Relaxed point defects in In2SbAs (P-4m2)

Each is one defect in a periodic cell, named by the atoms that it adds and removes. Nearby atoms may have rearranged, and its site needn't be the most stable one. Unless it was free, the lattice is the bulk crystal's, which may come from another functional.

Te in place of one As atom (As23In48Sb24Te, charge +1), relaxed in r2SCAN+rVV10:
96
Lattice="0 8.9126 -12.6172 8.9126 13.3689 0 8.9126 -13.3689 0" pbc="T T T"
Sb 8.914 8.91 -12.616
In 8.691 -2.225 -11.073
In 4.675 11.142 -11.072
In 4.446 2.22 -10.939
In 8.889 2.248 -10.929
In 13.386 2.249 -10.927
In 4.479 6.659 -10.929
In 8.918 6.685 -10.942
In 13.361 6.687 -10.941
In 8.941 11.139 -10.947
In 13.33 11.14 -10.95
In 8.916 15.592 -10.942
In 8.892 20.032 -10.93
Te 11.138 -2.226 -9.463
As 6.668 2.239 -9.464
As 11.138 2.289 -9.485
As 2.229 6.622 -9.486
As 6.699 6.671 -9.462
As 11.14 6.7 -9.468
As 15.583 6.673 -9.464
As 6.696 15.61 -9.463
As 11.137 15.58 -9.467
As 6.62 -2.228 -9.441
As 6.744 11.141 -9.435
As 11.138 11.141 -9.449
In 6.662 0.02 -8.001
In 2.23 4.418 -7.987
In 6.687 4.455 -7.983
In 11.143 4.495 -7.986
In 15.598 4.458 -7.985
In 6.712 8.891 -8
In 11.143 8.915 -7.993
In 15.574 8.893 -8.002
In 6.711 13.393 -7.999
In 11.144 13.368 -7.991
In 11.141 0.222 -7.851
In 2.235 8.691 -7.854
Sb 8.87 -4.464 -6.286
Sb 4.453 -0.004 -6.3
Sb 8.865 0.003 -6.281
Sb 13.419 0.007 -6.28
Sb 0.003 4.456 -6.311
Sb 4.458 4.455 -6.308
Sb 8.916 4.453 -6.307
Sb 13.37 4.454 -6.308
Sb 4.508 8.904 -6.28
Sb 8.924 8.908 -6.301
Sb 13.364 8.909 -6.303
Sb 8.922 13.367 -6.299
In 8.9 -6.702 -4.616
In 4.451 -2.232 -4.626
In 8.918 -2.232 -4.608
In 13.36 -2.228 -4.605
In 4.459 2.231 -4.631
In 8.9 2.243 -4.612
In 13.376 2.248 -4.609
In 4.468 6.664 -4.611
In 8.917 6.677 -4.629
In 13.359 6.679 -4.629
In 8.913 11.137 -4.627
In 8.908 15.602 -4.632
As 6.67 -6.68 -3.158
As 11.139 -6.681 -3.158
As 6.682 -2.238 -3.159
As 2.227 2.229 -3.169
As 11.138 2.228 -3.157
As 6.698 6.689 -3.153
As 11.138 6.679 -3.153
As 6.685 11.131 -3.157
As 11.138 -2.226 -3.138
As 6.674 2.231 -3.145
As 15.605 2.233 -3.147
As 11.139 11.137 -3.148
In 6.684 -4.46 -1.684
In 11.143 -4.458 -1.682
In 2.229 0.009 -1.705
In 6.703 -0.008 -1.7
In 11.139 0.01 -1.682
In 15.581 -0.005 -1.7
In 2.23 4.452 -1.708
In 6.707 4.466 -1.695
In 11.141 4.454 -1.688
In 15.579 4.468 -1.696
In 6.688 8.91 -1.681
In 11.142 8.905 -1.686
Sb 8.909 -8.867 -0.028
Sb 4.456 -4.467 -0.001
Sb 8.915 -4.453 -0.003
Sb 13.37 -4.453 0
Sb 4.466 -0.045 -0.025
Sb 13.368 -0.003 -0.002
Sb 4.464 4.502 -0.026
Sb 8.919 4.453 0.001
Sb 13.366 4.453 -0.001
Sb 8.918 8.905 -0.001
Sb 8.908 13.324 -0.025

Te in place of one As atom (As11In24Sb12Te, charge +1), relaxed in HSE06:
48
Lattice="-4.4563 -8.9126 -6.3086 4.4563 -8.9126 6.3086 -8.9126 4.4563 6.3086" pbc="T T T"
As -6.735 -6.692 -3.146
In -2.24 -13.389 -1.697
In -6.695 -8.929 -1.694
In -6.689 -4.449 -1.71
In -2.222 -9.116 -1.55
In -2.229 -4.254 -1.546
Sb -4.453 -13.367 -0.003
Sb -4.49 -8.914 0.018
Sb -8.911 -4.49 -0.026
Sb -4.498 -4.456 0.023
In -0.206 -15.599 1.537
In -8.704 -2.229 1.545
In -4.47 -11.149 1.678
In -0.017 -11.144 1.692
In -8.885 -6.697 1.677
In -4.436 -6.688 1.691
In -0.01 -6.682 1.691
In -4.437 -2.22 1.683
In -0.005 -2.224 1.693
As -6.697 -11.145 3.142
As -2.241 -11.134 3.15
As -11.128 -6.726 3.127
Te -11.142 -2.226 3.148
As -6.671 -6.698 3.153
As -2.222 -6.681 3.161
As -6.639 -2.228 3.184
As -2.22 -2.239 3.158
In -6.689 -13.355 4.61
In -6.682 -8.933 4.611
In -2.216 -8.909 4.619
In 2.213 -8.894 4.613
In -6.668 -4.48 4.619
In -2.225 -4.46 4.636
In -6.676 0.022 4.618
Sb -8.918 -8.879 6.28
Sb -4.451 -8.88 6.286
Sb 0 -8.915 6.31
Sb -8.871 -4.458 6.332
Sb -4.453 -4.458 6.308
Sb -8.875 0.004 6.333
Sb -4.456 -0.001 6.305
Sb -8.921 4.42 6.279
In -4.448 -6.674 7.988
In -0.029 -6.682 7.969
In -4.465 -2.229 7.972
As -6.688 -6.646 9.44
As -6.685 -2.23 9.449
As -2.235 -6.675 9.462

Te in place of one As atom (As11In24Sb12Te, atomic moments summing to 0.6 μB), relaxed in HSE06:
48
Lattice="-4.4563 -8.9126 -6.3086 4.4563 -8.9126 6.3086 -8.9126 4.4563 6.3086" pbc="T T T"
As -6.734 -6.691 -3.146
In -2.255 -13.387 -1.711
In -6.714 -8.932 -1.705
In -6.711 -4.447 -1.719
In -2.239 -9.109 -1.573
In -2.25 -4.26 -1.568
Sb -4.498 -8.914 0.012
Sb -8.925 -4.49 -0.023
Sb -4.509 -4.451 0.019
In -0.217 -15.595 1.525
In -8.696 -2.23 1.542
In -4.467 -11.147 1.668
In -0.023 -11.138 1.681
In -8.877 -6.701 1.67
In -4.432 -6.686 1.678
In -0.007 -6.681 1.678
In -4.435 -2.218 1.677
In -0.002 -2.224 1.681
As -6.689 -11.145 3.136
As -2.239 -11.13 3.148
As -11.121 -6.727 3.119
As -6.659 -6.697 3.148
Te -11.139 -2.227 3.135
As -2.215 -6.68 3.153
As -6.628 -2.226 3.184
As -2.213 -2.241 3.152
In -6.706 -13.352 4.598
In -6.694 -8.932 4.595
In -2.233 -8.904 4.61
In 2.193 -8.893 4.598
In -6.683 -4.481 4.606
In -2.239 -4.461 4.623
In -6.696 0.026 4.607
Sb -8.926 -8.872 6.273
Sb -4.462 -8.882 6.287
Sb -0.009 -8.913 6.308
Sb -8.884 -4.456 6.324
Sb -4.462 -4.459 6.306
Sb -0.004 -4.453 6.302
Sb -8.892 0.006 6.326
Sb -4.469 -0.002 6.302
In -4.449 -6.673 7.982
In -0.03 -6.68 7.964
In -4.463 -2.231 7.965
As -6.687 -6.642 9.432
As -6.68 -2.229 9.442
As -2.23 -6.672 9.459
Sb -4.477 -4.491 12.581

S in place of one As atom (As11In24SSb12, charge -1), loosely relaxed in r2SCAN+rVV10:
48
Lattice="-4.4563 -8.9126 -6.3086 4.4563 -8.9126 6.3086 -8.9126 4.4563 6.3086" pbc="T T T"
S -2.714 -6.199 -3.156
As -6.8 -6.724 -3.148
In -1.737 -8.644 -2.22
In -2.235 -13.301 -1.732
In -6.695 -4.466 -1.743
In -6.55 -8.95 -1.646
In -2.421 -4.217 -1.618
Sb -4.121 -8.855 -0.254
Sb -8.899 -4.582 -0.069
Sb -0.08 -4.468 -0.052
Sb -4.447 -13.367 -0.011
Sb -4.574 -4.424 0.092
In -4.429 -11.031 1.537
In -0.251 -15.432 1.599
In -8.91 -6.807 1.64
In -4.466 -6.777 1.611
In -0.021 -2.225 1.615
In -0.047 -11.057 1.681
In -0.036 -6.665 1.715
In -4.472 -2.184 1.746
In -9.092 -2.718 2.053
As -6.644 -11.126 3.096
As -2.27 -11.137 3.132
As 2.192 -11.024 3.134
As -11.163 -6.658 3.08
As 2.22 -6.633 3.142
As -2.281 -6.758 3.187
As -6.663 -6.721 3.157
As -6.674 -2.259 3.204
As -2.201 -2.253 3.153
In -6.674 -13.363 4.572
In 2.243 -8.835 4.635
In -2.213 -4.496 4.598
In -2.324 -8.979 4.72
In -6.595 -8.942 4.657
In -6.602 -4.484 4.677
In -6.685 -0.033 4.659
Sb -8.918 -8.784 6.235
Sb -8.878 -13.286 6.322
Sb -0.01 -8.911 6.307
Sb -8.874 -4.402 6.316
Sb -4.394 -0.119 6.276
Sb -4.386 -4.586 6.357
Sb -4.499 -9.249 6.516
In -4.498 -6.873 7.963
In -0.105 -6.682 7.994
In -4.454 -2.312 7.991
As -2.31 -6.727 9.48

S in place of one As atom (As23In48SSb24, charge +1), relaxed in r2SCAN+rVV10:
96
Lattice="0 8.9126 -12.6172 8.9126 13.3689 0 8.9126 -13.3689 0" pbc="T T T"
Sb 8.935 0.017 -12.607
Sb 0.021 8.902 -12.596
Sb 4.428 8.897 -12.596
Sb 8.919 8.904 -12.613
Sb 13.367 8.909 -12.61
Sb 4.432 13.381 -12.604
In 8.908 11.138 -10.95
In 8.873 -2.222 -10.949
In 4.448 2.225 -10.941
In 8.893 2.253 -10.936
In 13.381 2.252 -10.935
In 4.467 6.657 -10.937
In 8.913 6.682 -10.939
In 13.355 6.685 -10.937
In 4.473 11.141 -10.942
In 13.368 11.143 -10.944
In 8.915 15.595 -10.944
In 8.889 20.031 -10.938
S 11.138 -2.222 -9.465
As 6.672 2.239 -9.465
As 11.137 2.222 -9.487
As 2.222 6.689 -9.489
As 6.688 6.677 -9.464
As 11.134 6.671 -9.458
As 15.582 6.679 -9.465
As 11.136 11.14 -9.458
As 6.692 15.606 -9.466
As 11.137 15.606 -9.466
As 6.681 -2.222 -9.437
As 6.681 11.141 -9.444
In 6.661 0.025 -7.992
In 11.142 0.036 -7.975
In 11.14 4.446 -7.984
In 2.226 4.462 -7.992
In 6.684 4.459 -7.989
In 15.596 4.458 -7.991
In 2.228 8.873 -7.975
In 6.712 8.898 -8
In 11.14 8.905 -7.993
In 15.572 8.899 -7.995
In 6.709 13.384 -8.001
In 11.141 13.376 -7.997
Sb 8.895 -4.426 -6.318
Sb 4.447 0.004 -6.3
Sb 8.897 -0.021 -6.321
Sb 13.39 -0.023 -6.325
Sb 8.909 4.447 -6.31
Sb 13.373 4.447 -6.311
Sb 4.455 4.461 -6.316
Sb 4.476 8.94 -6.324
Sb 8.919 8.901 -6.293
Sb 13.363 8.902 -6.293
Sb 8.921 13.368 -6.306
Sb 8.912 17.823 -6.316
In 8.92 -6.687 -4.647
In 4.449 -2.227 -4.627
In 8.904 -2.221 -4.602
In 13.371 -2.221 -4.606
In 4.452 2.24 -4.632
In 8.918 2.224 -4.633
In 13.359 2.222 -4.638
In 4.445 6.688 -4.647
In 8.906 6.666 -4.62
In 13.368 6.665 -4.621
In 8.911 11.141 -4.63
In 8.909 15.601 -4.635
As 6.699 -6.688 -3.159
As 11.139 -6.67 -3.162
As 2.224 2.232 -3.161
As 6.681 2.221 -3.162
As 11.141 2.218 -3.158
As 15.594 2.221 -3.165
As 6.665 6.682 -3.155
As 11.138 6.678 -3.152
As 11.136 11.137 -3.152
As 6.667 -2.218 -3.138
As 11.14 -2.225 -3.145
As 6.694 11.148 -3.141
In 6.684 -4.459 -1.687
In 11.142 -4.452 -1.682
In 2.225 0.004 -1.703
In 6.681 0.014 -1.664
In 11.143 0.005 -1.68
In 15.597 0.012 -1.67
In 6.683 4.446 -1.681
In 11.144 4.446 -1.693
In 15.598 4.447 -1.686
In 2.229 4.465 -1.709
In 6.684 8.911 -1.685
In 11.14 8.907 -1.689
Sb 4.455 -4.468 -0.008
Sb 8.913 -4.45 -0.007
Sb 13.369 -4.449 -0.002
Sb 8.92 4.456 -0.004
Sb 13.369 4.456 -0.003
Sb 8.914 8.905 -0.007

S in place of one As atom (As11In24SSb12, charge +1), relaxed in HSE06:
48
Lattice="-4.4563 -8.9126 -6.3086 4.4563 -8.9126 6.3086 -8.9126 4.4563 6.3086" pbc="T T T"
S -2.23 -6.684 -3.158
As -6.678 -6.675 -3.125
In -2.224 -13.377 -1.673
In -2.23 -8.966 -1.67
In -6.695 -8.929 -1.696
In -6.705 -4.428 -1.676
In -2.233 -4.422 -1.67
Sb -4.454 -13.366 -0.004
Sb -4.466 -8.896 -0.02
Sb -13.343 -4.461 0.01
Sb -8.94 -4.46 0.016
Sb -4.47 -4.48 -0.014
In -0.037 -15.589 1.661
In -4.447 -11.135 1.657
In -0.018 -11.117 1.675
In -8.901 -6.7 1.669
In -4.449 -6.692 1.684
In -0.005 -6.688 1.696
In -8.897 -2.227 1.668
In -4.463 -2.235 1.656
In -0.031 -2.247 1.662
As -6.677 -11.132 3.136
As -11.145 -6.697 3.12
As -6.681 -6.693 3.148
As -2.244 -2.243 3.147
As -2.236 -11.126 3.154
As -2.234 -6.696 3.165
As -6.692 -2.238 3.165
In -6.68 -13.358 4.601
In -6.682 -8.918 4.614
In -2.234 -8.919 4.647
In 2.233 -8.913 4.642
In -6.667 -4.474 4.62
In -2.228 -4.465 4.628
In -6.669 0.007 4.612
Sb -8.892 -8.895 6.321
Sb -4.478 -8.904 6.327
Sb 0.003 -8.912 6.313
Sb -4.452 -4.453 6.309
Sb -8.902 -4.434 6.288
Sb -8.904 -0.027 6.289
Sb -4.455 -0.007 6.303
In -4.437 -6.67 7.985
In 0.021 -6.678 7.976
In -4.456 -2.228 7.982
As -6.681 -6.682 9.439
As -2.21 -6.679 9.458
As -6.678 -2.234 9.465

S in place of one As atom (As11In24SSb12, atomic moments summing to 0.5 μB), relaxed in HSE06:
48
Lattice="-4.4563 -8.9126 -6.3086 4.4563 -8.9126 6.3086 -8.9126 4.4563 6.3086" pbc="T T T"
Sb -4.449 -8.921 -6.3
As -6.657 -6.685 -3.132
In -2.23 -13.379 -1.7
In -6.681 -8.935 -1.694
In -2.237 -8.941 -1.741
In -6.69 -4.435 -1.681
In -2.244 -4.434 -1.728
Sb -4.445 -13.366 -0.005
Sb 0.002 -13.352 0.011
Sb -4.441 -8.902 -0.023
Sb -0.017 -8.898 -0.024
Sb -8.925 -4.467 0.001
Sb -4.451 -4.472 -0.011
Sb -0.017 -4.48 -0.025
In -0.024 -15.593 1.647
In -4.435 -11.132 1.656
In 0.004 -11.114 1.669
In -8.892 -6.706 1.663
In -4.438 -6.693 1.673
In 0.015 -6.69 1.676
In -0.008 -2.255 1.653
In -8.877 -2.23 1.653
In -4.45 -2.236 1.662
As -6.669 -11.134 3.139
As -2.216 -11.131 3.15
As -11.127 -6.707 3.117
As -6.671 -6.695 3.147
S -11.129 -2.223 3.117
As -2.219 -2.244 3.144
As -2.214 -6.694 3.152
As -6.681 -2.238 3.169
In -6.694 -13.359 4.605
In -6.695 -8.919 4.617
In -2.231 -8.916 4.635
In 2.225 -8.907 4.618
In -6.689 -4.477 4.626
In -2.225 -4.468 4.62
In -6.692 0.009 4.616
Sb -4.468 -8.903 6.318
Sb 0.009 -8.914 6.314
Sb -4.45 -4.455 6.301
Sb -4.451 -0.01 6.291
In -4.43 -6.67 7.983
In 0.034 -6.679 7.974
In -4.448 -2.23 7.976
As -6.662 -6.669 9.44
As -2.202 -6.679 9.456
As -6.662 -2.234 9.458

S in place of one As atom (As11In24SSb12, charge -1), relaxed in HSE06:
48
Lattice="-4.4563 -8.9126 -6.3086 4.4563 -8.9126 6.3086 -8.9126 4.4563 6.3086" pbc="T T T"
S -2.71 -6.193 -3.158
As -6.801 -6.714 -3.146
In -1.741 -8.65 -2.201
In -2.246 -13.299 -1.738
In -6.551 -8.949 -1.652
In -6.704 -4.458 -1.731
In -2.418 -4.218 -1.619
Sb -4.134 -8.868 -0.243
Sb -8.905 -4.578 -0.067
Sb -0.082 -4.469 -0.052
Sb -4.448 -13.365 -0.011
Sb -4.57 -4.421 0.094
In -4.429 -11.036 1.538
In -0.242 -15.433 1.608
In -8.908 -6.803 1.632
In -4.46 -6.78 1.61
In -0.011 -2.223 1.61
In -0.045 -11.076 1.681
In -0.037 -6.676 1.697
In -4.465 -2.185 1.744
In -9.077 -2.714 2.049
As -6.641 -11.127 3.106
As -2.27 -11.129 3.138
As 2.196 -11.024 3.136
As -11.153 -6.658 3.077
As -6.664 -6.73 3.149
As -2.191 -2.253 3.147
As -2.27 -6.751 3.183
As -6.664 -2.263 3.209
In -6.677 -13.363 4.584
In 2.231 -8.825 4.635
In -2.21 -4.494 4.604
In -2.327 -8.973 4.729
In -6.607 -8.943 4.663
In -6.61 -4.493 4.672
In -6.687 -0.035 4.657
Sb -8.933 -8.799 6.234
Sb -8.897 -13.282 6.32
Sb -0.015 -8.911 6.313
Sb -8.874 -4.422 6.316
Sb -4.392 -0.112 6.269
Sb -4.394 -4.575 6.351
Sb -4.511 -9.254 6.513
In -4.493 -6.864 7.962
In -0.098 -6.68 7.987
In -4.445 -2.306 7.987
As -6.69 -2.175 9.441
As -2.301 -6.721 9.479

Se in place of one Sb atom (As12In24Sb11Se, charge -1), loosely relaxed in r2SCAN+rVV10:
48
Lattice="-4.4563 -8.9126 -6.3086 4.4563 -8.9126 6.3086 -8.9126 4.4563 6.3086" pbc="T T T"
Se -4.499 -8.818 -5.72
As -2.175 -11.127 -3.057
As -6.76 -6.632 -3.057
As -2.17 -6.634 -3.019
In -2.181 -13.378 -1.626
In -6.712 -8.884 -1.647
In -2.201 -8.894 -1.602
In -6.966 -4.415 -1.564
In -2.287 -4.419 -1.553
Sb -9.421 -4.446 -0.178
Sb -4.439 -13.395 0.021
Sb -4.464 -8.916 0.033
Sb -4.619 -4.462 0.028
Sb 0.036 -8.875 0.072
Sb -0.01 -4.302 0.065
In -8.986 -6.585 1.581
In -9.006 -2.301 1.584
In -4.483 -2.165 1.635
In -4.423 -11.157 1.705
In 0.027 -11.173 1.705
In -4.473 -6.683 1.72
In 0.031 -6.596 1.717
In -0.013 -2.158 1.913
In -0.003 -15.495 1.974
As -6.694 -11.144 3.107
As -6.761 -6.685 3.111
As -6.758 -2.27 3.082
As -2.206 -11.164 3.176
As -2.215 -6.683 3.17
As -2.311 -2.225 3.226
In 2.911 -8.94 4.449
In -6.662 -8.934 4.556
In -2.028 -8.924 4.641
In -6.693 -4.472 4.602
In -6.774 -0.047 4.554
In -2.248 -4.472 4.676
Sb 0.394 -8.948 6.133
Sb -4.372 -8.986 6.187
Sb -8.836 -8.982 6.349
Sb -4.489 -4.49 6.34
Sb -4.542 0.042 6.252
In -4.461 -6.833 7.917
In 0.053 -6.81 7.896
In -4.444 -2.161 7.921
As -2.206 -6.809 9.34
As -6.641 -6.757 9.469
As -6.625 -2.187 9.471
In -3.038 -4.535 10.593

Se in place of one Sb atom (As24In48Sb23Se, charge +1), relaxed in r2SCAN+rVV10:
96
Lattice="0 8.9126 -12.6172 8.9126 13.3689 0 8.9126 -13.3689 0" pbc="T T T"
Sb 8.912 4.426 -12.613
Sb 4.433 8.91 -12.591
Sb 8.913 8.911 -12.61
Sb 13.393 8.913 -12.589
Sb 8.915 13.388 -12.616
In 8.908 -2.244 -10.947
In 4.453 2.229 -10.934
In 8.91 2.196 -10.929
In 13.364 2.226 -10.935
In 4.465 6.664 -10.933
In 8.908 6.666 -10.935
In 13.351 6.667 -10.932
In 4.461 11.154 -10.935
In 8.907 11.152 -10.937
In 13.351 11.162 -10.931
In 8.909 15.621 -10.936
In 8.905 20.071 -10.949
As 6.682 -2.257 -9.48
As 11.135 -2.262 -9.48
As 6.68 2.216 -9.464
As 11.141 2.215 -9.463
As 2.222 6.723 -9.48
As 15.594 6.727 -9.475
As 6.682 11.14 -9.458
As 11.131 11.144 -9.455
As 6.681 15.606 -9.469
As 11.137 15.607 -9.469
As 6.683 6.674 -9.448
As 11.134 6.675 -9.449
In 6.703 -0.014 -8.001
In 11.124 -0.017 -8.004
In 6.686 4.438 -7.983
In 11.14 4.439 -7.984
In 2.213 4.473 -8.014
In 15.613 4.471 -8.012
In 2.23 8.917 -7.963
In 6.684 8.912 -7.99
In 11.137 8.913 -7.99
In 15.592 8.923 -7.959
In 6.682 13.377 -8.001
In 11.138 13.38 -7.998
Sb 8.914 -8.898 -6.313
Sb 8.914 -4.453 -6.292
Sb 4.46 -0.013 -6.325
Sb 8.915 -0.012 -6.307
Sb 13.365 -0.01 -6.323
Sb 8.913 4.447 -6.3
Sb 13.389 4.45 -6.312
Sb 4.437 4.451 -6.312
Sb 4.47 8.922 -6.29
Sb 8.911 8.901 -6.306
Sb 13.351 8.922 -6.287
Sb 8.91 13.367 -6.318
In 8.905 11.14 -4.652
In 8.909 15.599 -4.657
In 8.91 -6.684 -4.625
In 4.438 -2.211 -4.609
In 8.911 -2.222 -4.619
In 13.379 -2.21 -4.61
In 4.44 2.209 -4.627
In 8.911 2.215 -4.63
In 13.381 2.211 -4.625
In 4.454 6.681 -4.632
In 8.908 6.676 -4.631
In 13.365 6.679 -4.63
As 6.681 -6.68 -3.158
As 11.14 -6.682 -3.158
As 6.678 -2.23 -3.15
As 6.677 2.229 -3.157
As 11.145 2.23 -3.157
As 6.681 6.68 -3.159
As 11.136 6.68 -3.161
As 11.143 -2.228 -3.146
As 2.194 2.226 -3.14
As 15.626 2.228 -3.138
As 6.712 11.146 -3.131
As 11.1 11.143 -3.134
In 6.687 -4.456 -1.685
In 11.137 -4.457 -1.685
In 2.215 0 -1.673
In 6.67 0.001 -1.69
In 11.158 0.004 -1.687
In 15.611 0.006 -1.667
In 2.247 4.47 -1.687
In 6.691 4.456 -1.688
In 11.139 4.457 -1.687
In 15.582 4.471 -1.687
In 6.668 8.901 -1.688
In 11.152 8.899 -1.688
Sb 8.912 -8.953 -0.024
Sb 4.46 -4.465 -0.002
Sb 13.362 -4.464 0
Sb 4.467 4.458 -0.001
Sb 13.365 4.462 0.001
Sb 8.911 8.949 -0.022
Se 8.911 13.37 -0.006

Se in place of one Sb atom (As12In24Sb11Se, charge +1), relaxed in HSE06:
48
Lattice="-4.4563 -8.9126 -6.3086 4.4563 -8.9126 6.3086 -8.9126 4.4563 6.3086" pbc="T T T"
As -6.688 -6.713 -3.169
In -2.238 -13.347 -1.689
In -6.681 -8.919 -1.668
In -2.232 -8.92 -1.657
In -6.7 -4.466 -1.697
In -2.259 -4.477 -1.694
Sb -4.455 -13.358 0.003
Sb -4.462 -8.921 0.019
Sb -8.936 -4.463 0.013
Sb -4.479 -4.464 -0.003
In -0.008 -15.597 1.665
In -4.46 -11.149 1.698
In 0.013 -11.146 1.692
In -8.898 -6.696 1.679
In -4.448 -6.687 1.68
In 0.014 -6.681 1.687
In -8.904 -2.219 1.668
In -4.465 -2.24 1.674
In -0.004 -2.222 1.659
As -11.143 -6.657 3.129
As -11.146 -2.262 3.133
As -2.223 -2.202 3.13
As -6.709 -11.143 3.173
As -2.22 -11.145 3.158
As -6.677 -6.684 3.155
As -2.214 -6.682 3.151
As -6.688 -2.234 3.152
In -6.696 -13.366 4.634
In -6.654 -8.905 4.627
In -2.181 -8.912 4.617
In 2.238 -8.907 4.638
In -6.683 -4.459 4.625
In -2.207 -4.448 4.605
In -6.683 -0.009 4.619
Sb -8.9 -8.922 6.287
Sb -4.419 -8.91 6.3
Sb 0.033 -8.903 6.344
Sb -8.902 -4.457 6.316
Sb -4.442 -4.447 6.285
Sb -8.921 0.01 6.286
Sb -4.462 0.002 6.304
In -4.453 -6.674 7.955
In -0.02 -6.658 8
In -4.451 -2.23 7.966
As -6.652 -6.684 9.478
As -2.262 -6.679 9.481
As -6.65 -2.222 9.48
Se -4.458 -4.452 12.612

Se in place of one Sb atom (As12In24Sb11Se, atomic moments summing to 0.6 μB), relaxed in HSE06:
48
Lattice="-4.4563 -8.9126 -6.3086 4.4563 -8.9126 6.3086 -8.9126 4.4563 6.3086" pbc="T T T"
As -2.241 -6.718 -3.165
As -6.697 -6.71 -3.146
In -2.264 -13.345 -1.683
In -6.704 -8.92 -1.658
In -2.251 -8.921 -1.656
In -6.74 -4.465 -1.684
In -2.296 -4.485 -1.69
Sb -4.474 -13.358 0.021
Sb -0.006 -13.374 -0.004
Sb -4.473 -8.919 0.03
Sb -0.008 -8.92 0.026
Sb -8.97 -4.46 0.026
Sb -4.506 -4.464 0.015
Sb -0.033 -4.451 -0.014
Se -0.033 0.006 0.024
In -0.027 -15.6 1.676
In 0 -11.152 1.707
In -4.472 -11.144 1.708
In -8.904 -6.692 1.686
In -4.456 -6.687 1.691
In 0.006 -6.682 1.694
In -8.915 -2.22 1.676
In -4.473 -2.241 1.689
In -0.018 -2.222 1.667
As -11.146 -6.66 3.141
As -2.229 -2.206 3.15
As -6.712 -11.134 3.189
As -2.228 -11.148 3.174
As -6.681 -6.678 3.168
As -2.218 -6.685 3.163
As -6.694 -2.237 3.165
In -6.753 -13.364 4.645
In -6.678 -8.897 4.635
In -2.204 -8.914 4.626
In 2.203 -8.911 4.634
In -6.707 -4.457 4.637
In -2.235 -4.453 4.617
In -6.709 -0.011 4.624
Sb -4.435 -8.911 6.312
Sb -4.462 -4.449 6.307
Sb -4.483 0.002 6.319
Sb 0.015 -8.903 6.363
In -4.462 -6.678 7.969
In -0.031 -6.66 8.014
In -4.455 -2.227 7.981
As -6.658 -6.692 9.491
As -2.266 -6.684 9.495
As -6.656 -2.222 9.492

Se in place of one Sb atom (As12In24Sb11Se, charge -1), relaxed in HSE06:
48
Lattice="-4.4563 -8.9126 -6.3086 4.4563 -8.9126 6.3086 -8.9126 4.4563 6.3086" pbc="T T T"
Se -4.498 -8.843 -5.705
In -4.465 -6.604 -4.342
As -2.172 -11.133 -3.052
As -6.768 -6.632 -3.057
As -2.17 -6.64 -3.036
In -6.721 -8.893 -1.652
In -2.182 -13.383 -1.618
In -2.203 -8.892 -1.603
In -6.942 -4.415 -1.567
In -2.285 -4.42 -1.571
Sb -9.392 -4.452 -0.176
Sb -4.439 -13.392 0.032
Sb -4.474 -8.909 0.024
Sb -4.596 -4.442 0.028
Sb 0.036 -8.892 0.066
Sb -0.011 -4.32 0.062
In -8.983 -6.592 1.584
In -8.995 -2.3 1.578
In -4.472 -2.154 1.628
In 0.02 -11.182 1.699
In -4.428 -11.145 1.7
In -4.472 -6.675 1.71
In 0.023 -6.607 1.706
In -0.01 -2.185 1.92
As -6.696 -11.131 3.103
As -6.752 -6.678 3.115
As -6.746 -2.257 3.081
As -2.209 -11.158 3.177
As -2.218 -6.681 3.169
As -2.307 -2.242 3.232
In 2.908 -8.931 4.448
In -6.665 -8.929 4.565
In -2.029 -8.923 4.645
In -6.691 -4.461 4.602
In -6.766 -0.034 4.553
In -2.249 -4.482 4.686
Sb 0.375 -8.958 6.123
Sb -4.378 -8.978 6.195
Sb -4.494 -4.49 6.341
Sb -4.542 0.04 6.258
Sb -8.844 -8.993 6.353
In -4.468 -6.816 7.925
In 0.044 -6.813 7.897
In -4.454 -2.166 7.927
As -2.213 -6.79 9.344
As -6.653 -6.744 9.467
As -6.638 -2.18 9.464
In -3.016 -4.519 10.613

Ge in place of one In atom (As12GeIn23Sb12, charge -1), loosely relaxed in r2SCAN+rVV10:
48
Lattice="-4.4563 -8.9126 -6.3086 4.4563 -8.9126 6.3086 -8.9126 4.4563 6.3086" pbc="T T T"
As -6.868 -6.716 -3.248
In -2.167 -13.374 -1.655
In -6.737 -8.87 -1.716
In -2.171 -8.837 -1.71
In -6.743 -4.53 -1.746
In -2.172 -4.502 -1.726
Sb -4.455 -8.895 -0.063
Sb -4.456 -4.46 -0.091
Sb -8.921 -8.905 0.03
Sb -8.916 -4.427 0.001
Sb 0.014 -4.428 0.021
Sb 0.021 -17.671 0.081
In -4.454 -11.138 1.624
In -4.453 -6.666 1.629
In -4.357 -2.243 1.629
In -0.006 -11.206 1.652
In -8.901 -6.654 1.684
In 0.027 -6.68 1.679
In -8.722 -2.206 1.687
In 0.069 -2.158 1.678
Ge 0.038 -15.571 1.865
As -2.244 -11.173 3.121
As -6.671 -11.148 3.126
As -6.659 -6.666 3.143
As -2.224 -6.682 3.122
As -10.926 -2.218 3.08
As -2.169 -2.211 3.138
As 2.191 -11.15 3.161
As -11.103 -6.658 3.193
As 2.242 -6.687 3.175
As -6.516 -2.223 3.158
In -6.719 -13.351 4.638
In -6.685 -8.922 4.596
In -2.212 -8.927 4.575
In -6.657 -4.446 4.615
In -2.198 -4.449 4.591
In -6.68 -0.002 4.626
In 2.273 -8.911 4.653
Sb -4.437 -8.916 6.271
Sb -0.003 -8.904 6.284
Sb -8.884 -4.475 6.32
Sb -4.428 -4.463 6.298
Sb 0.011 -4.49 6.298
Sb -8.856 -9.045 6.351
In -4.543 -6.702 7.966
In -0.183 -6.703 8.019
In -4.461 -2.237 7.987
As -2.376 -6.687 9.49
